Relaxed surfaces of InPt2Sn2 (P63/mmc)

Miller indices refer to the conventional cell with roughly a = 4.4 Å, c = 13.0 Å. A slab's termination, or an adsorbate's site, needn't be the most stable one. Unless it was free, the lattice is the bulk crystal's, which may come from another functional.

A (10-10) slab (4 In, 8 Pt and 8 Sn atoms), relaxed in RPBE:
20
Lattice="4.4371 0 0 0 13.3518 0 0 0 22.0253" pbc="T T F"
In 0 3.338 7.635
Sn 2.219 7.63 8.345
Sn 2.219 12.398 8.345
Pt 2.219 1.866 8.558
Pt 2.219 4.81 8.558
Pt 0 8.596 9.734
Pt 0 11.432 9.734
Sn 0 0.881 9.759
Sn 0 5.795 9.759
In 2.219 10.014 10.921
In 2.219 3.338 11.104
Pt 0 1.92 12.291
Pt 0 4.756 12.291
Sn 0 7.557 12.266
Sn 0 12.471 12.266
Pt 2.219 8.542 13.467
Pt 2.219 11.486 13.467
Sn 2.219 0.954 13.68
Sn 2.219 5.722 13.68
In 0 10.014 14.391

A (10-10) slab with C added as an adsorbate (1 C, 8 In, 16 Pt and 16 Sn atoms), relaxed in RPBE with the first 22 atoms held:
41
Lattice="8.8743 0 0 0 13.3518 0 0 0 22.0253" pbc="T T F"
In 0 3.338 6.385
In 4.437 3.338 6.385
Sn 2.219 7.63 7.095
Sn 6.656 7.63 7.095
Sn 2.219 12.398 7.095
Sn 6.656 12.398 7.095
Pt 2.219 1.866 7.308
Pt 6.656 1.866 7.308
Pt 2.219 4.81 7.308
Pt 6.656 4.81 7.308
Sn 0 0.881 8.509
Sn 4.437 0.881 8.509
Sn 0 5.795 8.509
Sn 4.437 5.795 8.509
Pt 0 8.596 8.484
Pt 4.437 8.596 8.484
Pt 0 11.432 8.484
Pt 4.437 11.432 8.484
In 2.219 10.014 9.671
In 6.656 10.014 9.671
In 2.219 3.338 9.854
In 6.656 3.338 9.854
Pt 0.012 1.918 11.044
Pt 0.032 4.737 11.028
Sn 0.121 7.528 11.026
Sn 0.036 12.481 10.994
Sn 4.428 12.519 11.022
Pt 4.619 4.841 11.093
Sn 4.421 7.548 11.061
Pt 4.366 1.936 11.195
C 3.558 3.508 12.119
Pt 6.708 8.557 12.187
Pt 2.259 8.657 12.181
Pt 2.24 11.529 12.247
Pt 6.681 11.511 12.182
Sn 6.704 0.933 12.446
Sn 6.802 5.808 12.48
Sn 2.1 0.945 12.627
Sn 2.119 5.145 12.784
In 0.007 10.039 13.108
In 4.496 10.056 13.108

A (10-10) slab with C added as an adsorbate (1 C, 8 In, 16 Pt and 16 Sn atoms), relaxed in RPBE with the first 22 atoms held:
41
Lattice="8.8743 0 0 0 13.3518 0 0 0 22.0253" pbc="T T F"
In 0 3.338 6.385
In 4.437 3.338 6.385
Sn 2.219 7.63 7.095
Sn 6.656 7.63 7.095
Sn 2.219 12.398 7.095
Sn 6.656 12.398 7.095
Pt 2.219 1.866 7.308
Pt 6.656 1.866 7.308
Pt 2.219 4.81 7.308
Pt 6.656 4.81 7.308
Sn 0 0.881 8.509
Sn 4.437 0.881 8.509
Sn 0 5.795 8.509
Sn 4.437 5.795 8.509
Pt 0 8.596 8.484
Pt 4.437 8.596 8.484
Pt 0 11.432 8.484
Pt 4.437 11.432 8.484
In 2.219 10.014 9.671
In 6.656 10.014 9.671
In 2.219 3.338 9.854
In 6.656 3.338 9.854
Pt 4.47 1.912 11.034
Pt 8.841 1.912 11.034
Pt 4.47 4.764 11.034
Pt 8.841 4.764 11.034
Sn 4.481 7.585 11.017
Sn 8.83 7.585 11.018
Sn 4.481 12.443 11.017
Sn 8.83 12.442 11.018
Pt 2.219 8.49 12.158
Pt 2.219 11.537 12.158
Pt 6.655 8.543 12.293
Pt 6.655 11.485 12.293
Sn 6.656 0.949 12.438
Sn 2.218 1.001 12.38
Sn 2.218 5.675 12.38
Sn 6.656 5.727 12.438
C 2.216 10.014 13.464
In 4.557 10.014 13.494
In 8.752 10.014 13.496

A (10-10) slab with C added as an adsorbate (1 C, 8 In, 16 Pt and 16 Sn atoms), relaxed in RPBE with the first 22 atoms held:
41
Lattice="8.8743 0 0 0 13.3518 0 0 0 22.0253" pbc="T T F"
In 0 3.338 6.385
In 4.437 3.338 6.385
Sn 2.219 7.63 7.095
Sn 6.656 7.63 7.095
Sn 2.219 12.398 7.095
Sn 6.656 12.398 7.095
Pt 2.219 1.866 7.308
Pt 6.656 1.866 7.308
Pt 2.219 4.81 7.308
Pt 6.656 4.81 7.308
Sn 0 0.881 8.509
Sn 4.437 0.881 8.509
Sn 0 5.795 8.509
Sn 4.437 5.795 8.509
Pt 0 8.596 8.484
Pt 4.437 8.596 8.484
Pt 0 11.432 8.484
Pt 4.437 11.432 8.484
In 2.219 10.014 9.671
In 6.656 10.014 9.671
In 2.219 3.338 9.854
In 6.656 3.338 9.854
Pt 4.437 1.904 11.035
Pt 4.437 4.771 11.035
Sn 4.436 7.574 10.991
Sn 8.872 7.558 11.019
Sn 4.436 12.454 10.991
Sn 8.872 12.47 11.019
Pt -0.001 1.893 11.172
Pt -0.001 4.782 11.172
Pt 2.22 8.556 12.206
Pt 6.651 8.556 12.207
Pt 2.22 11.472 12.206
Pt 6.651 11.472 12.207
C 8.862 3.338 12.444
Sn 2.335 0.886 12.52
Sn 6.535 0.886 12.524
Sn 2.335 5.79 12.52
Sn 6.535 5.79 12.524
In 4.435 10.014 13.136
In 8.873 10.014 13.106

A (10-10) slab (8 In, 16 Pt and 16 Sn atoms), relaxed in RPBE with the first 22 atoms held:
40
Lattice="8.8743 0 0 0 13.3518 0 0 0 22.0253" pbc="T T F"
In 0 3.338 6.385
In 4.437 3.338 6.385
Sn 2.219 7.63 7.095
Sn 6.656 7.63 7.095
Sn 2.219 12.398 7.095
Sn 6.656 12.398 7.095
Pt 2.219 1.866 7.308
Pt 6.656 1.866 7.308
Pt 2.219 4.81 7.308
Pt 6.656 4.81 7.308
Sn 0 0.881 8.509
Sn 4.437 0.881 8.509
Sn 0 5.795 8.509
Sn 4.437 5.795 8.509
Pt 0 8.596 8.484
Pt 4.437 8.596 8.484
Pt 0 11.432 8.484
Pt 4.437 11.432 8.484
In 2.219 10.014 9.671
In 6.656 10.014 9.671
In 2.219 3.338 9.854
In 6.656 3.338 9.854
Pt 0 1.932 11.03
Pt 4.437 1.932 11.03
Pt 0 4.744 11.03
Pt 4.437 4.744 11.03
Sn 0 7.541 11.003
Sn 4.437 7.541 11.003
Sn 0 12.486 11.003
Sn 4.437 12.486 11.003
Pt 2.219 8.532 12.196
Pt 6.656 8.532 12.196
Pt 2.219 11.496 12.196
Pt 6.656 11.496 12.196
Sn 2.219 0.953 12.418
Sn 6.656 0.953 12.418
Sn 2.219 5.723 12.418
Sn 6.656 5.723 12.418
In 0 10.014 13.082
In 4.437 10.014 13.082

A (10-10) slab with CH3 added as an adsorbate (1 C, 3 H, 8 In, 16 Pt and 16 Sn atoms), relaxed in RPBE with the first 22 atoms held:
44
Lattice="8.8743 0 0 0 13.3518 0 0 0 22.0253" pbc="T T F"
In 0 3.338 6.385
In 4.437 3.338 6.385
Sn 2.219 7.63 7.095
Sn 6.656 7.63 7.095
Sn 2.219 12.398 7.095
Sn 6.656 12.398 7.095
Pt 2.219 1.866 7.308
Pt 6.656 1.866 7.308
Pt 2.219 4.81 7.308
Pt 6.656 4.81 7.308
Sn 0 0.881 8.509
Sn 4.437 0.881 8.509
Sn 0 5.795 8.509
Sn 4.437 5.795 8.509
Pt 0 8.596 8.484
Pt 4.437 8.596 8.484
Pt 0 11.432 8.484
Pt 4.437 11.432 8.484
In 2.219 10.014 9.671
In 6.656 10.014 9.671
In 2.219 3.338 9.854
In 6.656 3.338 9.854
Pt 0.004 1.92 11.027
Pt 4.433 1.92 11.027
Pt 4.452 4.732 11.029
Pt 8.86 4.732 11.029
Sn 4.458 7.534 11.014
Sn 8.853 7.534 11.014
Sn 0.001 12.482 11.002
Sn 4.436 12.482 11.002
Pt 2.219 8.529 12.171
Pt 6.656 8.523 12.239
Pt 2.219 11.486 12.19
Pt 6.656 11.49 12.191
Sn 2.219 0.95 12.414
Sn 6.656 0.96 12.407
Sn 2.219 5.71 12.365
Sn 6.656 5.693 12.414
In 0.005 10.011 13.088
In 4.432 10.011 13.088
C 2.219 5.226 14.53
H 2.219 4.136 14.641
H 1.32 5.653 14.99
H 3.117 5.653 14.99

A (10-10) slab with CH3 added as an adsorbate (1 C, 3 H, 8 In, 16 Pt and 16 Sn atoms), relaxed in RPBE with the first 22 atoms held:
44
Lattice="8.8743 0 0 0 13.3518 0 0 0 22.0253" pbc="T T F"
In 0 3.338 6.385
In 4.437 3.338 6.385
Sn 2.219 7.63 7.095
Sn 6.656 7.63 7.095
Sn 2.219 12.398 7.095
Sn 6.656 12.398 7.095
Pt 2.219 1.866 7.308
Pt 6.656 1.866 7.308
Pt 2.219 4.81 7.308
Pt 6.656 4.81 7.308
Sn 0 0.881 8.509
Sn 4.437 0.881 8.509
Sn 0 5.795 8.509
Sn 4.437 5.795 8.509
Pt 0 8.596 8.484
Pt 4.437 8.596 8.484
Pt 0 11.432 8.484
Pt 4.437 11.432 8.484
In 2.219 10.014 9.671
In 6.656 10.014 9.671
In 2.219 3.338 9.854
In 6.656 3.338 9.854
Pt -0.001 1.937 11.031
Pt 4.437 1.915 11.024
Pt -0.001 4.741 11.031
Pt 4.437 4.761 11.024
Sn 8.873 7.545 11.012
Sn 4.437 7.608 11.03
Sn 4.437 12.42 11.03
Sn 8.873 12.485 11.011
Pt 2.223 8.563 12.179
Pt 6.65 8.564 12.181
Pt 2.221 11.467 12.177
Pt 6.652 11.466 12.179
Sn 2.224 0.928 12.39
Sn 6.649 0.928 12.392
Sn 2.224 5.749 12.391
Sn 6.649 5.749 12.392
In 0 10.015 13.122
In 4.439 10.017 13.408
C 4.413 10.053 15.632
H 3.886 9.162 15.996
H 5.445 10.059 16.002
H 3.888 10.957 15.964
